Relaxed structures: Fm-3m Pt(110) on C2/c CaGa4O7(110)

8 cells of Pt(110) on 2 of CaGa4O7(110), with [1-10] along [001]; the film is strained by +2.0% and −1.9% in the plane and +0.4% along its normal. The learned potential PET-MAD placed the film on the substrate, for up to three pairs of terminations. DFT then relaxed up to 6 Å on each side of the interface, with the rest of the substrate held and the rest of the film rigid, and the same atoms of each slab alone.

The interface (Ca12Ga48O84Pt72), relaxed in r2SCAN+rVV10:
216
Lattice="5.6186 0 0 2.2536 15.601 0 0 0 48" pbc="T T F"
O 3.263 6.097 7.099
O 7.199 13.897 7.099
Ga 4.765 5.439 7.712
Ga 3.083 13.24 7.712
O 2.579 1.965 7.792
O 6.515 9.765 7.792
O 6.014 6.653 8.035
O 4.331 14.454 8.035
Ca 0.824 0.829 8.212
Ca 4.76 8.629 8.212
Ga 2.114 6.284 8.525
Ga 6.05 14.085 8.525
O 4.858 3.865 8.574
O 3.176 11.666 8.574
Ga 3.131 3.064 9.023
Ga 7.067 10.865 9.023
O 2.031 4.598 9.395
O 3.022 7.569 9.45
O 5.967 12.398 9.395
O 6.958 15.37 9.45
Ga 6.056 3.843 10.044
Ga 4.373 11.643 10.044
O 0.767 2.062 10.207
O 4.703 9.863 10.207
O 3.601 2.489 10.726
O 1.918 10.289 10.726
Ga 4.113 0.732 10.858
Ga 2.43 8.533 10.858
O 5.426 4.8 11.427
O 6.404 7.767 11.407
O 3.744 12.601 11.427
O 4.722 15.567 11.407
Ga 1.304 1.359 11.812
Ga 5.241 9.16 11.812
O 5.265 0.642 12.332
Ga 6.282 6.132 12.317
O 3.582 8.443 12.332
Ga 4.6 13.932 12.317
Ca 3.658 3.85 12.618
Ca 1.976 11.65 12.618
O 2.391 5.765 12.809
O 6.328 13.565 12.809
O 1.89 2.442 13.127
O 5.826 10.242 13.127
Ga 3.473 7.047 13.588
Ga 7.409 14.848 13.588
O 5.201 6.465 13.781
O 3.518 14.265 13.781
O 4.925 3.424 14.494
O 3.243 11.224 14.494
Ga 1.034 2.841 14.687
Ga 4.97 10.642 14.687
O 2.618 7.447 15.148
O 6.554 15.247 15.148
O 2.116 4.124 15.467
O 6.052 11.925 15.467
Ca 6.468 6.039 15.658
Ca 4.785 13.84 15.658
O 0.925 1.446 15.943
O 4.861 9.247 15.943
Ga 3.844 3.757 15.958
Ga 2.161 11.557 15.958
Ga 4.893 0.714 16.478
Ga 3.211 8.514 16.478
O 4.699 5.11 16.831
O 3.017 12.91 16.831
O 3.735 2.123 16.884
O 2.052 9.924 16.884
Ga 2.084 1.384 17.409
Ga 6.02 9.185 17.409
O 6.468 7.409 17.56
O 4.785 15.21 17.56
O 5.341 0.008 18.114
O 3.658 7.808 18.114
Ga 4.106 6.033 18.265
Ga 2.423 13.833 18.265
O 1.491 2.307 18.843
O 2.455 5.293 18.79
O 5.427 10.107 18.843
O 6.391 13.094 18.79
Ga 1.296 6.703 19.196
Ga 5.232 14.504 19.196
Ga 2.346 3.66 19.715
O 5.265 5.971 19.731
Ga 6.283 11.46 19.715
O 3.582 13.771 19.731
Ca 5.341 1.378 20.016
Ca 3.658 9.178 20.016
O 4.074 3.292 20.207
O 2.391 11.093 20.207
O 1.89 7.77 20.526
O 5.826 15.571 20.526
Ga 5.156 4.575 20.987
Ga 3.473 12.376 20.987
O 1.265 3.993 21.18
O 5.201 11.793 21.18
O 0.989 0.952 21.893
O 4.925 8.752 21.893
Ga 2.717 0.369 22.085
Ga 6.653 8.17 22.085
O 4.3 4.974 22.547
O 2.618 12.775 22.547
O 3.798 1.652 22.865
O 2.116 9.453 22.865
Ca 2.531 3.567 23.056
Ca 6.468 11.367 23.056
Ga 5.519 1.273 23.347
Ga 3.838 9.096 23.334
O 4.854 14.572 23.345
O 6.552 6.793 23.355
Ga 4.889 6.062 23.863
Ga 3.203 13.834 23.883
O 4.678 10.488 24.133
O 0.709 2.66 24.195
O 3.739 7.473 24.268
O 7.673 15.257 24.322
Ga 2.106 6.683 24.796
Ga 6.013 14.484 24.803
O 2.629 4.942 24.967
O 6.498 12.727 24.954
O 5.408 5.383 25.479
O 3.621 13.133 25.534
Ga 5.673 3.575 25.602
Ga 4.179 11.383 25.609
O 4.032 2.778 26.142
O 2.587 10.556 26.174
O 5.355 15.337 26.238
O 1.68 7.499 26.346
Ga 2.937 4.243 26.641
Ga 7.037 11.991 26.562
O 5.428 11.129 26.919
O 1.254 3.494 27.002
Ga 3.67 1.225 27.105
Ga 2.514 8.936 27.098
Ca 3.412 14.671 27.42
Ca 5.471 6.642 27.521
O 4.198 8.633 27.825
O 3.856 5.105 27.947
O 5.261 0.971 27.988
O 1.939 12.999 27.971
O 2.193 1.25 28.216
O 6.884 9.269 28.391
Ga 5.223 10.169 28.51
Ga 0.749 2.498 28.552
Pt 4.538 4.123 29.664
Pt 7.25 12.148 29.824
Pt 4.387 11.998 29.93
Pt 4.899 0.287 30.008
Pt 1.771 4.29 29.998
Pt 4.323 8.169 30.041
Pt 2.147 0.305 30.057
Pt 1.558 8.124 30.053
Pt 0.436 2.362 31.223
Pt 5.85 6.155 31.191
Pt 2.98 13.971 31.241
Pt 5.758 13.954 31.249
Pt 3.271 2.361 31.301
Pt 3.062 6.181 31.273
Pt 2.958 10.164 31.28
Pt 5.796 10.165 31.272
Pt 4.764 0.386 32.639
Pt 4.568 4.292 32.63
Pt 7.166 12.087 32.617
Pt 1.957 0.356 32.687
Pt 1.751 4.279 32.73
Pt 1.63 8.176 32.697
Pt 4.443 8.167 32.658
Pt 4.352 12.075 32.718
Pt 5.908 6.222 34.041
Pt 0.448 2.314 34.053
Pt 3.268 2.325 34.075
Pt 3.117 6.224 34.07
Pt 2.983 10.127 34.073
Pt 5.805 10.13 34.062
Pt 2.86 14.021 34.055
Pt 5.692 14.02 34.06
Pt 1.933 0.371 35.457
Pt 4.742 0.371 35.457
Pt 1.794 4.271 35.457
Pt 4.603 4.271 35.457
Pt 1.655 8.172 35.457
Pt 4.464 8.172 35.457
Pt 4.325 12.072 35.457
Pt 7.135 12.072 35.457
Pt 0.46 2.321 36.821
Pt 3.269 2.321 36.821
Pt 3.13 6.221 36.821
Pt 5.939 6.221 36.821
Pt 2.991 10.122 36.821
Pt 5.8 10.122 36.821
Pt 2.852 14.022 36.821
Pt 5.662 14.022 36.821
Pt 1.935 0.372 38.213
Pt 4.744 0.372 38.213
Pt 1.796 4.272 38.213
Pt 4.606 4.272 38.213
Pt 1.657 8.172 38.213
Pt 4.467 8.172 38.213
Pt 4.328 12.072 38.213
Pt 7.137 12.072 38.213
Pt 0.464 2.321 39.702
Pt 3.274 2.321 39.702
Pt 3.135 6.222 39.702
Pt 5.944 6.222 39.702
Pt 2.996 10.122 39.702
Pt 5.805 10.122 39.702
Pt 2.857 14.022 39.702
Pt 5.666 14.022 39.702
Pt 1.941 0.371 40.897
Pt 4.751 0.371 40.897
Pt 1.802 4.272 40.897
Pt 4.612 4.272 40.897
Pt 1.663 8.172 40.897
Pt 4.473 8.172 40.897
Pt 4.334 12.072 40.897
Pt 7.143 12.072 40.897

The strained slab of Fm-3m Pt(110) alone (Pt72), relaxed in r2SCAN+rVV10:
72
Lattice="5.6186 0 0 2.2536 15.601 0 0 0 24" pbc="T T F"
Pt 1.939 0.356 6.581
Pt 4.749 0.356 6.581
Pt 1.801 4.257 6.581
Pt 4.61 4.257 6.581
Pt 1.661 8.157 6.581
Pt 4.471 8.157 6.581
Pt 4.332 12.057 6.581
Pt 7.142 12.057 6.581
Pt 0.465 2.307 7.77
Pt 3.274 2.307 7.769
Pt 3.135 6.207 7.769
Pt 5.944 6.207 7.77
Pt 2.996 10.107 7.77
Pt 5.805 10.107 7.77
Pt 2.857 14.007 7.771
Pt 5.667 14.007 7.77
Pt 1.937 0.356 9.265
Pt 4.747 0.356 9.265
Pt 1.799 4.256 9.264
Pt 4.608 4.256 9.264
Pt 1.66 8.157 9.265
Pt 4.469 8.157 9.265
Pt 4.33 12.057 9.265
Pt 7.139 12.057 9.265
Pt 0.463 2.306 10.611
Pt 3.272 2.306 10.611
Pt 3.133 6.206 10.611
Pt 5.943 6.206 10.611
Pt 2.994 10.107 10.612
Pt 5.804 10.107 10.611
Pt 2.855 14.007 10.612
Pt 5.665 14.007 10.611
Pt 1.937 0.356 12.008
Pt 4.746 0.356 12.008
Pt 1.798 4.256 12.008
Pt 4.607 4.256 12.008
Pt 1.659 8.156 12.008
Pt 4.468 8.156 12.008
Pt 4.329 12.057 12.008
Pt 7.139 12.057 12.008
Pt 0.464 2.306 13.373
Pt 3.273 2.306 13.373
Pt 3.134 6.206 13.373
Pt 5.943 6.206 13.373
Pt 2.995 10.106 13.373
Pt 5.804 10.106 13.373
Pt 2.856 14.007 13.373
Pt 5.665 14.007 13.373
Pt 1.939 0.356 14.764
Pt 4.748 0.356 14.764
Pt 1.8 4.257 14.764
Pt 4.61 4.257 14.764
Pt 1.661 8.157 14.764
Pt 4.471 8.157 14.764
Pt 4.332 12.057 14.764
Pt 7.141 12.057 14.764
Pt 0.468 2.306 16.254
Pt 3.278 2.306 16.254
Pt 3.139 6.206 16.254
Pt 5.948 6.206 16.254
Pt 3 10.106 16.254
Pt 5.809 10.106 16.254
Pt 2.861 14.007 16.254
Pt 5.67 14.007 16.254
Pt 1.945 0.356 17.448
Pt 4.755 0.356 17.448
Pt 1.806 4.256 17.448
Pt 4.616 4.256 17.448
Pt 1.667 8.156 17.448
Pt 4.477 8.156 17.448
Pt 4.338 12.057 17.448
Pt 7.147 12.057 17.448
